Relaxed point defects in MgBeC (P63/mmc)

Each is one defect in a periodic cell, named by the atoms that it adds and removes. Nearby atoms may have rearranged, and its site needn't be the most stable one. Unless it was free, the lattice is the bulk crystal's, which may come from another functional.

One C vacancy (Be36C35Mg36, charge +2), relaxed in r2SCAN:
107
Lattice="9.4802 0 0 4.7401 8.2101 0 0 0 13.1849" pbc="T T T"
Be 7.716 0.807 1.649
Be 4.741 0.877 1.648
C 3.141 1.847 1.642
C 6.323 1.845 1.647
Be 3.182 3.667 1.649
Be 6.308 3.671 1.648
Be 9.473 3.886 1.648
C 4.738 4.559 1.65
Be 4.748 6.366 1.648
Be 7.909 6.395 1.65
C 6.304 7.295 1.639
C 9.473 7.292 1.649
Be 1.776 0.792 1.651
C 11.067 4.538 1.656
C 7.89 4.551 1.659
Be 11.035 6.405 1.651
C 12.657 7.293 1.651
Mg 4.74 2.743 3.324
Mg 1.625 2.765 3.335
Mg 7.85 2.761 3.343
Mg 3.162 5.473 3.323
Mg 6.313 5.469 3.333
Mg 4.736 8.162 3.345
Mg 9.477 5.517 3.399
Mg 7.937 8.185 3.401
Mg 11.027 8.189 3.402
C 1.586 0.915 4.915
C 7.9 0.916 4.931
Be 9.478 1.824 4.909
C 6.324 3.654 4.948
C 9.484 3.658 4.939
C 4.744 6.391 4.945
C 4.742 0.916 4.966
Be 3.161 1.826 4.966
Be 6.31 1.825 4.975
C 3.164 3.655 4.95
Be 4.736 4.56 4.962
Be 7.892 4.564 4.975
Be 11.06 4.562 4.97
C 7.905 6.391 4.972
C 11.064 6.391 4.968
Be 6.315 7.291 4.969
Be 9.478 7.294 5.019
Be 12.637 7.29 4.973
Mg 3.151 0.001 6.628
Mg 6.328 0.001 6.628
Mg 9.477 0.01 6.603
Mg 4.735 2.742 6.611
Mg 7.91 2.731 6.604
Mg 11.049 2.736 6.599
Mg 3.158 5.471 6.614
Mg 6.315 5.475 6.614
Mg 9.479 5.463 6.626
Be 1.577 0.917 8.238
Be 4.737 0.918 8.239
Be 7.907 0.92 8.241
C 3.15 1.823 8.236
C 6.313 1.817 8.244
C 9.476 1.819 8.241
Be 6.326 3.644 8.243
Be 9.479 3.644 8.247
Be 3.156 3.65 8.241
C 4.736 4.557 8.242
C 11.05 4.553 8.247
Be 4.736 6.394 8.239
Be 7.9 6.388 8.242
Be 11.064 6.384 8.244
C 6.311 7.294 8.231
C 9.475 7.293 8.242
C 12.632 7.298 8.238
C 7.894 4.557 8.252
Mg 3.15 0.007 9.856
Mg 6.324 0.007 9.857
Mg 9.48 0.015 9.879
Mg 4.736 2.738 9.871
Mg 7.906 2.731 9.878
Mg 11.054 2.73 9.884
Mg 3.158 5.467 9.87
Mg 6.319 5.469 9.869
Mg 9.476 5.468 9.858
C 1.588 0.916 11.544
C 4.742 0.918 11.517
C 7.901 0.917 11.548
Be 3.16 1.827 11.512
Be 6.31 1.826 11.511
C 3.164 3.656 11.533
C 6.325 3.654 11.535
Be 4.737 4.558 11.521
Be 7.891 4.562 11.514
Be 11.06 4.561 11.516
C 4.742 6.39 11.533
C 7.905 6.393 11.512
C 11.062 6.389 11.518
Be 6.316 7.291 11.507
Be 9.476 7.299 11.463
Be 12.635 7.291 11.508
Be 9.479 1.824 11.575
C 9.481 3.657 11.573
Mg 1.624 2.763 13.148
Mg 7.852 2.759 13.141
Mg 6.308 5.473 13.149
Mg 9.476 5.521 13.08
Mg 4.735 8.156 13.136
Mg 7.933 8.188 13.085
Mg 11.027 8.195 13.081
Mg 4.74 2.74 13.162
Mg 3.167 5.474 13.159

One Mg vacancy (Be36C36Mg35, charge -2), loosely relaxed in r2SCAN:
107
Lattice="9.4802 0 0 4.7401 8.2101 0 0 0 13.1849" pbc="T T T"
Mg 3.178 5.506 0.001
Mg 6.304 5.501 -0.001
Mg 9.478 5.47 0.028
Mg 11.103 8.208 0
Be 1.484 0.855 1.596
Be 4.739 0.906 1.598
Be 8.006 0.851 1.595
C 3.142 1.814 1.568
C 6.323 1.814 1.575
Be 3.156 3.652 1.602
Be 6.325 3.652 1.606
C 4.733 4.566 1.58
C 7.898 4.558 1.648
Be 4.739 6.512 1.591
Be 9.48 3.643 1.673
C 11.048 4.556 1.65
Be 7.896 6.388 1.67
Be 11.062 6.386 1.666
C 9.472 7.286 1.654
C 9.476 1.852 1.786
C 6.342 7.275 1.784
C 12.604 7.274 1.758
Mg 0.002 0.003 3.303
Mg 3.143 0.006 3.255
Mg 6.334 0.007 3.253
Mg 1.575 2.717 3.257
Mg 4.739 2.735 3.281
Mg 7.902 2.713 3.255
Mg 3.172 5.482 3.253
Mg 6.3 5.482 3.253
Mg 9.481 5.471 3.31
C 4.745 0.915 4.919
Be 3.158 1.822 4.932
Be 6.318 1.82 4.929
Be 9.478 1.826 4.941
C 3.164 3.653 4.92
C 6.325 3.652 4.917
Be 4.737 4.558 4.93
Be 7.894 4.557 4.937
Be 11.059 4.557 4.938
Be 6.32 7.293 4.944
Be 9.476 7.298 4.939
Be 12.635 7.294 4.939
C 1.591 0.918 4.964
C 7.901 0.919 4.959
C 9.484 3.656 4.972
C 4.744 6.384 4.955
C 7.908 6.388 4.972
C 11.063 6.388 4.967
Mg 6.333 -0.001 6.59
Mg 1.576 2.727 6.592
Mg 4.741 2.737 6.597
Mg 7.902 2.728 6.592
Mg 3.164 5.481 6.589
Mg 6.316 5.479 6.589
Mg 9.479 5.471 6.581
Mg 4.74 8.208 6.589
Mg 7.888 8.208 6.592
Be 1.588 0.915 8.242
Be 4.743 0.905 8.243
Be 7.896 0.916 8.238
C 3.16 1.822 8.212
C 6.308 1.821 8.208
C 9.476 1.819 8.222
Be 3.158 3.652 8.242
Be 6.328 3.652 8.244
C 4.736 4.547 8.209
Be 4.742 6.378 8.237
Be 11.066 6.387 8.248
C 6.316 7.291 8.222
C 12.633 7.292 8.217
Be 9.483 3.646 8.252
C 7.898 4.557 8.262
C 11.052 4.556 8.26
Be 7.899 6.389 8.252
C 9.476 7.288 8.26
Mg 4.739 2.735 9.873
Mg 7.92 2.724 9.925
Mg 11.047 2.724 9.926
Mg 6.32 5.494 9.924
Mg 9.481 5.472 9.901
Mg 12.644 5.49 9.923
Mg 4.737 8.205 9.879
Mg 7.886 8.201 9.925
Mg 11.077 8.202 9.925
C 1.62 0.934 11.423
C 7.875 0.934 11.399
C 4.745 6.351 11.393
C 4.746 0.917 11.528
Be 3.16 1.824 11.515
Be 6.32 1.82 11.51
C 3.167 3.654 11.529
C 6.326 3.651 11.533
Be 4.739 4.56 11.508
Be 9.482 1.692 11.588
C 9.486 3.637 11.601
Be 7.898 4.558 11.572
Be 11.06 4.557 11.578
C 7.893 6.397 11.606
C 11.081 6.396 11.613
Be 9.481 7.297 11.58
Be 6.21 7.358 11.584
Be 12.741 7.354 11.583
Mg 4.741 2.738 13.149
Mg 1.562 2.701 13.179
Mg 7.916 2.706 13.183
Mg 7.857 8.209 13.183

One Mg vacancy (Be36C36Mg35, charge -1, atomic moments summing to 0.7 μB), relaxed in r2SCAN:
107
Lattice="9.4802 0 0 4.7401 8.2101 0 0 0 13.1849" pbc="T T T"
Mg 3.177 5.502 0.001
Mg 9.477 5.469 0.029
Mg 11.097 8.208 0
Be 1.458 0.84 1.585
Be 8.002 0.842 1.588
Be 4.73 0.899 1.605
C 3.147 1.817 1.573
C 6.328 1.815 1.584
Be 3.148 3.646 1.606
Be 6.318 3.643 1.61
C 4.74 4.57 1.583
Be 4.73 6.505 1.589
Be 9.471 3.64 1.673
C 7.899 4.561 1.652
C 11.054 4.557 1.652
Be 7.891 6.381 1.674
Be 11.055 6.379 1.67
C 9.476 7.291 1.651
C 9.477 1.858 1.776
C 6.346 7.275 1.769
C 12.606 7.278 1.753
Mg 3.135 0.003 3.269
Mg 6.339 0.003 3.267
Mg 1.572 2.712 3.27
Mg 4.739 2.735 3.298
Mg 7.902 2.712 3.27
Mg 3.176 5.488 3.267
Mg 6.299 5.489 3.27
Mg 9.479 5.473 3.324
Mg 4.742 8.207 3.322
C 4.744 0.915 4.916
Be 3.159 1.822 4.938
Be 6.319 1.822 4.937
Be 9.479 1.828 4.944
C 3.164 3.651 4.918
C 6.323 3.652 4.916
Be 4.738 4.561 4.935
Be 7.896 4.558 4.939
Be 11.063 4.557 4.94
Be 6.325 7.294 4.941
Be 9.479 7.301 4.941
Be 12.636 7.293 4.94
C 1.587 0.917 4.964
C 7.899 0.916 4.959
C 9.483 3.656 4.968
C 4.745 6.385 4.961
C 7.908 6.386 4.974
C 11.061 6.386 4.97
Mg 0 -0.001 6.588
Mg 3.154 0 6.592
Mg 1.579 2.731 6.591
Mg 4.74 2.735 6.596
Mg 7.901 2.732 6.591
Mg 3.161 5.475 6.59
Mg 6.319 5.474 6.59
Mg 9.479 5.471 6.581
Mg 11.065 8.209 6.589
Be 1.589 0.915 8.24
Be 4.74 0.902 8.239
Be 7.893 0.916 8.239
C 3.162 1.825 8.211
C 6.308 1.822 8.207
C 9.477 1.819 8.22
Be 9.481 3.643 8.246
Be 3.154 3.653 8.24
Be 6.328 3.65 8.241
C 4.738 4.547 8.212
Be 4.74 6.375 8.237
Be 7.898 6.388 8.244
Be 11.064 6.386 8.243
C 6.316 7.292 8.219
C 12.635 7.294 8.215
C 7.9 4.558 8.264
C 11.051 4.558 8.261
C 9.477 7.288 8.263
Mg 9.478 -0.001 9.86
Mg 4.741 2.735 9.858
Mg 7.921 2.719 9.91
Mg 11.044 2.72 9.913
Mg 6.317 5.496 9.909
Mg 9.481 5.472 9.884
Mg 12.647 5.495 9.909
Mg 7.881 8.204 9.913
Mg 11.085 8.203 9.911
C 1.614 0.932 11.428
C 7.872 0.931 11.411
C 4.744 6.349 11.406
C 4.745 0.915 11.53
Be 3.167 1.827 11.51
Be 6.329 1.828 11.506
C 3.166 3.649 11.529
C 6.321 3.649 11.529
Be 4.748 4.567 11.507
Be 9.489 1.702 11.591
C 9.482 3.636 11.599
Be 7.904 4.563 11.57
Be 11.072 4.563 11.573
C 7.891 6.391 11.597
C 11.073 6.391 11.609
Be 9.488 7.307 11.574
Be 6.218 7.367 11.592
Be 12.763 7.367 11.596
Mg 1.563 2.705 13.18
Mg 4.743 2.738 13.151
Mg 7.915 2.709 13.183
Mg 6.305 5.498 13.183
Mg 7.864 8.209 13.18

One Be vacancy (Be35C36Mg36, charge -2), relaxed in r2SCAN:
107
Lattice="9.4802 0 0 4.7401 8.2101 0 0 0 13.1849" pbc="T T T"
Mg 3.144 0.007 0.009
Mg 6.337 0.008 0.009
Mg 1.587 2.739 0.026
Mg 4.74 2.742 0.028
Mg 7.894 2.738 0.028
Mg 3.168 5.469 0.031
Mg 6.311 5.468 0.033
Mg 9.479 5.455 0.01
Mg 4.739 8.202 0.025
Be 4.741 0.906 1.645
C 3.157 1.812 1.621
C 6.312 1.81 1.624
C 7.9 4.561 1.625
C 11.049 4.56 1.625
Be 7.903 6.39 1.647
Be 11.061 6.388 1.647
C 6.321 7.294 1.625
C 12.627 7.295 1.624
Be 1.578 0.916 1.694
Be 7.908 0.917 1.698
C 9.476 1.817 1.73
Be 3.128 3.63 1.698
Be 6.361 3.625 1.7
Be 9.482 3.641 1.694
C 4.736 4.555 1.714
Be 4.74 6.431 1.701
C 9.476 7.289 1.672
Mg 6.317 0.001 3.316
Mg 4.74 2.735 3.298
Mg 3.168 5.472 3.295
Mg 6.313 5.473 3.296
Mg 9.478 5.473 3.31
Mg 7.905 8.207 3.314
Mg 9.481 0.17 3.534
Mg 8.05 2.654 3.525
Mg 10.92 2.659 3.52
C 7.775 0.839 4.944
C 4.746 0.919 4.92
Be 3.195 1.782 4.942
Be 6.284 1.787 4.94
C 3.157 3.648 4.942
C 6.331 3.649 4.948
C 9.481 3.81 4.932
Be 4.738 4.558 4.943
Be 7.915 4.607 4.941
Be 11.04 4.61 4.942
C 4.746 6.396 4.933
C 7.902 6.387 4.945
Be 6.368 7.286 4.943
Be 9.477 7.294 4.942
Be 12.591 7.283 4.944
C 1.718 0.834 4.953
C 11.068 6.388 4.962
Mg 9.482 0.171 6.359
Mg 8.045 2.653 6.354
Mg 10.923 2.654 6.361
Mg 4.742 2.744 6.589
Mg 3.16 5.472 6.587
Mg 6.317 5.467 6.589
Mg 9.48 5.477 6.571
Mg 7.899 8.206 6.574
Mg 11.061 8.204 6.569
Be 1.576 0.918 8.19
Be 4.741 0.909 8.238
Be 7.908 0.918 8.187
C 9.476 1.819 8.153
Be 3.127 3.631 8.186
Be 6.36 3.625 8.184
Be 9.482 3.643 8.193
C 4.735 4.556 8.172
Be 4.739 6.431 8.184
Be 7.904 6.387 8.238
Be 11.058 6.389 8.24
C 9.474 7.292 8.213
C 3.157 1.812 8.261
C 6.311 1.81 8.259
C 7.9 4.562 8.261
C 11.048 4.561 8.266
C 6.319 7.294 8.259
C 12.627 7.296 8.259
Mg 3.144 0.007 9.874
Mg 6.336 0.009 9.875
Mg 1.587 2.74 9.859
Mg 4.74 2.743 9.856
Mg 7.894 2.738 9.859
Mg 3.165 5.469 9.856
Mg 6.312 5.467 9.853
Mg 9.479 5.455 9.876
Mg 4.739 8.204 9.858
C 1.583 0.918 11.532
C 4.746 0.916 11.536
C 7.907 0.917 11.535
Be 3.163 1.827 11.534
Be 6.313 1.829 11.535
Be 9.478 1.822 11.534
C 9.486 3.65 11.54
C 3.168 3.655 11.535
C 6.322 3.655 11.533
Be 4.738 4.558 11.535
Be 7.89 4.559 11.536
Be 11.066 4.56 11.536
C 4.746 6.385 11.536
C 7.906 6.39 11.535
C 11.066 6.391 11.535
Be 6.314 7.287 11.533
Be 9.478 7.296 11.535
Be 12.642 7.287 11.534

One Be vacancy (Be35C36Mg36, charge -1, atomic moments summing to 0.6 μB), relaxed in r2SCAN:
107
Lattice="9.4802 0 0 4.7401 8.2101 0 0 0 13.1849" pbc="T T T"
Mg 3.144 0.006 0.001
Mg 1.589 2.741 0.012
Mg 4.737 2.743 0.02
Mg 7.891 2.739 0.016
Mg 3.165 5.465 0.02
Mg 6.312 5.468 0.019
Mg 9.478 5.454 0.003
Mg 4.739 8.199 0.015
Be 4.737 0.91 1.632
C 3.152 1.811 1.62
C 6.314 1.809 1.633
C 7.895 4.558 1.627
C 11.05 4.557 1.617
Be 7.906 6.388 1.639
Be 11.058 6.383 1.633
C 6.32 7.291 1.628
C 12.625 7.295 1.632
Be 1.579 0.916 1.68
Be 7.909 0.917 1.685
C 9.477 1.821 1.749
Be 3.127 3.628 1.684
Be 6.353 3.627 1.684
Be 9.483 3.646 1.681
C 4.736 4.557 1.708
Be 4.739 6.424 1.684
C 9.477 7.293 1.669
Mg 4.738 2.748 3.269
Mg 3.168 5.466 3.272
Mg 6.319 5.473 3.283
Mg 9.479 5.477 3.292
Mg 7.904 8.203 3.291
Mg 11.047 8.2 3.278
Mg 9.5 0.12 3.454
Mg 8.024 2.693 3.46
Mg 10.914 2.657 3.501
C 1.712 0.827 4.944
C 7.752 0.823 4.942
C 4.753 0.908 4.943
Be 3.195 1.819 4.944
Be 6.302 1.839 4.943
C 3.16 3.651 4.942
C 6.332 3.655 4.942
C 9.474 3.807 4.941
Be 4.74 4.562 4.943
Be 7.923 4.614 4.941
Be 11.064 4.602 4.941
C 4.75 6.396 4.942
C 7.911 6.394 4.943
C 11.064 6.4 4.941
Be 6.375 7.29 4.944
Be 9.484 7.3 4.943
Be 12.636 7.277 4.942
Mg 9.499 0.118 6.433
Mg 8.023 2.692 6.42
Mg 10.913 2.657 6.383
Mg 4.739 2.748 6.616
Mg 3.167 5.465 6.611
Mg 6.32 5.47 6.602
Mg 9.478 5.476 6.592
Mg 7.904 8.204 6.594
Mg 11.047 8.2 6.607
C 9.476 1.819 8.135
Be 1.579 0.918 8.203
Be 7.907 0.917 8.201
Be 3.125 3.628 8.201
Be 6.353 3.628 8.202
Be 9.484 3.646 8.206
C 4.735 4.555 8.177
Be 4.74 6.423 8.2
Be 7.905 6.386 8.246
C 9.475 7.293 8.216
C 12.627 7.295 8.25
Be 4.738 0.91 8.253
C 3.154 1.812 8.268
C 6.313 1.809 8.255
C 7.897 4.56 8.258
C 11.049 4.558 8.267
Be 11.057 6.383 8.251
C 6.318 7.292 8.254
Mg 3.143 0.007 9.883
Mg 6.335 0.008 9.886
Mg 1.589 2.74 9.873
Mg 4.737 2.743 9.865
Mg 7.89 2.739 9.871
Mg 3.164 5.466 9.866
Mg 6.313 5.467 9.866
Mg 9.478 5.455 9.883
Mg 4.739 8.2 9.868
C 1.58 0.915 11.533
C 4.745 0.917 11.537
C 7.909 0.916 11.535
Be 3.161 1.826 11.535
Be 6.313 1.827 11.535
Be 9.477 1.822 11.534
C 3.169 3.653 11.535
C 6.32 3.653 11.535
C 9.484 3.65 11.538
Be 4.737 4.559 11.535
Be 7.888 4.558 11.536
Be 11.065 4.558 11.535
C 4.744 6.386 11.534
C 7.907 6.389 11.535
C 11.064 6.389 11.534
Be 6.315 7.286 11.533
Be 9.478 7.297 11.535
Be 12.639 7.286 11.534
Mg 6.336 0.007 13.183

One interstitial C atom (Be36C37Mg36, charge +2), loosely relaxed in r2SCAN:
109
Lattice="9.4802 0 0 4.7401 8.2101 0 0 0 13.1849" pbc="T T T"
C 9.414 2.137 1.15
Be 9.466 3.91 1.547
C 7.868 4.568 1.632
C 11.058 4.561 1.638
Be 4.739 6.369 1.643
Be 7.928 6.4 1.643
Be 11.044 6.4 1.635
C 6.308 7.258 1.643
C 9.474 7.296 1.646
C 12.64 7.276 1.615
Be 1.745 0.785 1.712
Be 7.767 0.814 1.686
Be 4.745 0.9 1.655
C 3.139 1.812 1.659
C 6.33 1.823 1.662
Be 3.154 3.642 1.65
Be 6.313 3.651 1.652
C 4.722 4.541 1.662
C 9.517 1.442 2.2
Mg 4.739 2.734 3.32
Mg 3.163 5.463 3.309
Mg 6.316 5.466 3.308
Mg 1.655 2.765 3.399
Mg 7.831 2.765 3.397
Mg 9.489 5.485 3.372
Mg 7.96 8.167 3.406
Mg 11.023 8.176 3.384
Mg 4.748 8.036 3.498
Be 9.484 1.799 4.936
C 9.489 3.63 4.883
C 1.607 0.891 5.004
C 4.751 0.896 4.973
C 7.897 0.893 4.989
Be 3.173 1.799 4.988
Be 6.306 1.799 4.98
C 3.167 3.64 4.956
C 6.332 3.641 4.952
Be 4.74 4.542 4.963
Be 7.9 4.559 4.969
Be 11.06 4.556 4.973
C 4.749 6.36 4.978
C 7.92 6.373 4.983
C 11.065 6.372 4.977
Be 6.353 7.262 5.017
Be 9.487 7.272 5.023
Be 12.611 7.266 5.013
Mg 0.003 0.004 6.614
Mg 3.161 0.004 6.639
Mg 6.322 0.006 6.637
Mg 1.584 2.716 6.609
Mg 4.741 2.735 6.618
Mg 7.899 2.716 6.607
Mg 3.162 5.446 6.621
Mg 6.318 5.446 6.623
Mg 9.481 5.468 6.63
Be 1.576 0.916 8.247
Be 7.907 0.919 8.246
C 6.313 1.817 8.246
C 9.473 1.82 8.241
Be 3.158 3.648 8.245
Be 6.326 3.645 8.247
Be 9.48 3.648 8.224
C 4.734 4.556 8.24
C 7.89 4.554 8.217
C 11.053 4.552 8.214
Be 4.739 6.397 8.236
Be 7.897 6.387 8.237
Be 11.067 6.383 8.234
C 9.473 7.293 8.24
Be 4.74 0.922 8.251
C 3.149 1.82 8.257
C 6.31 7.292 8.258
C 12.632 7.294 8.256
Mg 9.48 5.475 9.847
Mg 3.15 0.011 9.85
Mg 6.329 0.009 9.85
Mg 9.478 0.01 9.877
Mg 4.734 2.759 9.867
Mg 7.915 2.754 9.867
Mg 11.044 2.754 9.869
Mg 3.175 5.488 9.863
Mg 6.3 5.488 9.86
C 9.483 3.695 11.449
C 4.742 0.942 11.489
Be 3.173 1.838 11.495
Be 6.294 1.835 11.487
Be 9.477 1.848 11.546
C 3.164 3.68 11.526
C 6.324 3.682 11.526
Be 4.736 4.576 11.52
Be 7.902 4.608 11.474
Be 11.049 4.602 11.477
C 4.744 6.405 11.531
C 7.906 6.429 11.502
C 11.065 6.425 11.497
Be 6.326 7.307 11.511
Be 9.477 7.341 11.46
Be 12.626 7.31 11.51
C 1.587 0.941 11.568
C 7.899 0.942 11.557
Mg 1.662 2.818 13.048
Mg 7.798 2.828 13.031
Mg 9.481 5.586 13.041
Mg 3.18 0.014 13.117
Mg 6.306 0.013 13.123
Mg 4.737 8.138 13.083
Mg 4.737 2.752 13.169
Mg 6.326 5.478 13.165
Mg 12.632 5.478 13.166

One interstitial C atom (Be36C37Mg36, charge +4), loosely relaxed in r2SCAN:
109
Lattice="9.4802 0 0 4.7401 8.2101 0 0 0 13.1849" pbc="T T T"
Be 4.735 0.918 1.645
Be 1.673 0.957 1.649
C 3.152 1.816 1.649
C 6.299 1.82 1.65
Be 3.167 3.638 1.649
Be 6.309 3.637 1.648
Be 9.473 3.887 1.647
C 4.733 4.529 1.647
C 7.87 4.544 1.649
Be 4.739 6.234 1.647
Be 8.066 6.281 1.65
Be 10.954 6.32 1.648
C 9.478 7.304 1.64
C 6.051 7.425 1.641
C 12.843 7.403 1.647
C 14.178 8.162 1.648
Be 7.782 0.973 1.65
C 9.468 1.487 1.658
C 11.07 4.549 1.657
Mg 4.737 2.731 3.33
Mg 3.194 0.019 3.391
Mg 6.284 0.022 3.4
Mg 1.61 2.753 3.383
Mg 7.867 2.758 3.392
Mg 3.161 5.428 3.4
Mg 6.326 5.428 3.399
Mg 9.499 5.489 3.491
Mg 0.011 0.01 3.756
C 7.918 6.386 4.948
C 1.597 0.922 4.986
C 4.748 0.919 4.96
C 7.898 0.923 4.988
Be 3.166 1.829 4.993
Be 6.312 1.83 4.998
Be 9.479 1.884 5.035
C 3.169 3.652 4.958
C 6.329 3.654 4.965
C 9.49 3.666 4.964
Be 4.741 4.547 4.995
Be 7.894 4.555 5.01
Be 11.073 4.55 5.011
C 4.75 6.378 4.984
C 11.062 6.389 4.955
Be 6.37 7.263 5.03
Be 9.482 7.313 5.01
Be 12.598 7.269 5.028
Mg 3.171 0.02 6.643
Mg 6.315 0.016 6.642
Mg 1.602 2.737 6.644
Mg 4.741 2.737 6.623
Mg 7.882 2.741 6.644
Mg 3.175 5.459 6.644
Mg 6.312 5.454 6.645
Mg 9.486 5.472 6.641
Mg 0.004 -0.001 6.656
Be 1.587 0.916 8.241
Be 4.744 0.926 8.241
Be 7.903 0.918 8.24
C 3.159 1.822 8.241
C 6.314 1.822 8.241
C 9.478 1.822 8.245
Be 3.175 3.646 8.241
Be 6.315 3.645 8.241
Be 9.485 3.648 8.243
C 4.739 4.554 8.24
C 7.896 4.557 8.241
C 11.061 4.556 8.241
Be 4.745 6.384 8.243
Be 7.903 6.391 8.24
Be 11.07 6.39 8.241
C 6.318 7.293 8.236
C 9.479 7.297 8.241
C 12.638 7.295 8.24
Mg 0.002 0.003 9.825
Mg 3.171 0.017 9.837
Mg 6.317 0.019 9.837
Mg 1.603 2.736 9.839
Mg 7.88 2.737 9.836
Mg 3.171 5.459 9.84
Mg 6.317 5.455 9.838
Mg 9.484 5.479 9.841
Mg 4.742 2.736 9.859
Be 6.371 7.266 11.448
C 1.597 0.924 11.497
C 4.746 0.921 11.522
C 7.897 0.925 11.498
Be 3.167 1.828 11.489
Be 6.311 1.832 11.486
Be 9.477 1.884 11.45
C 3.166 3.655 11.52
C 6.33 3.656 11.515
C 9.489 3.665 11.539
Be 4.74 4.547 11.484
Be 7.895 4.556 11.471
Be 11.071 4.554 11.474
C 4.749 6.378 11.492
C 7.918 6.388 11.517
C 11.064 6.389 11.526
Be 9.48 7.315 11.466
Be 12.598 7.272 11.453
Mg 0.013 0.005 12.726
Mg 9.496 5.496 12.99
Mg 3.194 0.02 13.092
Mg 6.282 0.022 13.082
Mg 4.736 2.733 13.15
Mg 1.611 2.754 13.097
Mg 7.867 2.761 13.089
Mg 3.163 5.428 13.083
Mg 6.323 5.428 13.083

One interstitial C atom (Be36C37Mg36, charge -2), loosely relaxed in r2SCAN:
109
Lattice="9.4802 0 0 4.7401 8.2101 0 0 0 13.1849" pbc="T T T"
Mg 6.324 0.016 0.021
Mg 3.176 5.469 0.021
Mg 9.468 5.467 0.024
Mg 11.064 2.801 0.108
Mg 7.96 8.178 0.114
Mg 14.163 8.178 0.108
Be 1.58 0.91 1.644
Be 6.321 3.648 1.642
Be 4.752 0.933 1.702
Be 7.89 0.934 1.705
C 6.313 1.821 1.676
Be 3.185 3.646 1.703
Be 9.457 3.644 1.709
C 4.737 4.552 1.677
C 7.89 4.552 1.689
C 11.053 4.557 1.677
Be 4.754 6.364 1.706
Be 7.889 6.366 1.707
Be 11.061 6.386 1.664
C 9.476 7.289 1.684
C 12.634 7.292 1.683
C 3.177 1.831 1.788
C 9.449 1.829 1.795
C 6.315 7.262 1.787
Mg 0.011 0.003 3.312
Mg 3.142 0.002 3.311
Mg 1.576 2.711 3.314
Mg 4.748 2.735 3.321
Mg 7.89 2.736 3.321
Mg 6.32 5.461 3.319
Mg 9.481 5.475 3.329
Mg 12.634 5.476 3.326
Mg 11.059 8.2 3.325
C 1.583 0.911 4.957
C 4.75 0.905 4.962
C 7.896 0.906 4.963
Be 3.158 1.818 4.961
Be 6.317 1.809 4.962
Be 9.474 1.817 4.961
C 6.321 3.646 4.959
C 3.161 3.656 4.955
C 9.485 3.655 4.96
Be 11.057 4.544 4.96
Be 4.729 4.558 4.958
Be 7.902 4.557 4.96
C 4.737 6.38 4.957
C 7.91 6.381 4.959
C 11.063 6.385 4.958
Be 6.316 7.288 4.958
Be 9.467 7.296 4.958
Be 12.643 7.294 4.957
Mg 0.012 -0.001 6.604
Mg 3.142 0.002 6.603
Mg 1.579 2.714 6.604
Mg 4.744 2.736 6.597
Mg 7.894 2.736 6.599
Mg 6.318 5.459 6.597
Mg 9.484 5.466 6.59
Mg 12.636 5.468 6.592
Mg 11.06 8.197 6.592
C 3.177 1.827 8.134
C 9.454 1.829 8.131
C 6.315 7.259 8.124
Be 4.752 0.929 8.217
Be 7.893 0.93 8.216
C 6.316 1.814 8.247
Be 3.187 3.644 8.216
Be 9.459 3.643 8.213
C 4.74 4.548 8.243
C 7.891 4.548 8.231
C 11.055 4.551 8.236
Be 4.756 6.361 8.213
Be 7.887 6.362 8.21
C 9.478 7.285 8.239
C 12.636 7.286 8.235
Be 1.581 0.907 8.271
Be 6.323 3.643 8.278
Be 11.063 6.379 8.256
Mg 11.064 2.796 9.808
Mg 7.958 8.177 9.809
Mg 14.167 8.173 9.811
Mg 6.324 0.009 9.9
Mg 4.689 2.705 9.942
Mg 7.957 2.705 9.941
Mg 3.178 5.466 9.898
Mg 6.322 5.529 9.944
Mg 9.47 5.464 9.895
C 1.586 0.911 10.795
Be 11.063 4.564 11.547
C 4.746 0.898 11.556
C 7.912 0.9 11.559
Be 3.028 1.743 11.554
Be 9.612 1.747 11.552
Be 6.321 1.82 11.551
C 3.152 3.661 11.551
C 6.328 3.652 11.553
C 9.499 3.66 11.555
Be 4.737 4.56 11.553
Be 7.911 4.564 11.552
C 4.737 6.399 11.552
C 7.919 6.395 11.554
C 11.071 6.392 11.551
Be 9.485 7.296 11.555
Be 12.639 7.294 11.552
Be 6.323 7.443 11.552
C 1.585 0.915 12.316
Mg 4.69 2.702 13.163
Mg 7.953 2.704 13.162
Mg 6.324 5.532 13.163
